Relaxed surfaces of Sn2Te3 (R-3m)

Miller indices refer to the conventional cell with roughly a = 4.3 Å, c = 31.4 Å. A slab's termination, or an adsorbate's site, needn't be the most stable one. Unless it was free, the lattice is the bulk crystal's, which may come from another functional.

A (0001) slab (4 Sn and 6 Te atoms), relaxed in r2SCAN+rVV10:
10
Lattice="4.2451 0 0 -2.1226 3.6764 0 0 0 31.6433" pbc="T T F"
Te 0 0 7.13
Sn 2.123 1.225 8.774
Te 0 2.451 10.752
Sn 0 0 12.68
Te 2.123 1.225 14.344
Te 0 2.451 17.3
Sn 0 0 18.963
Te 2.123 1.225 20.892
Sn 0 2.451 22.87
Te 0 0 24.513
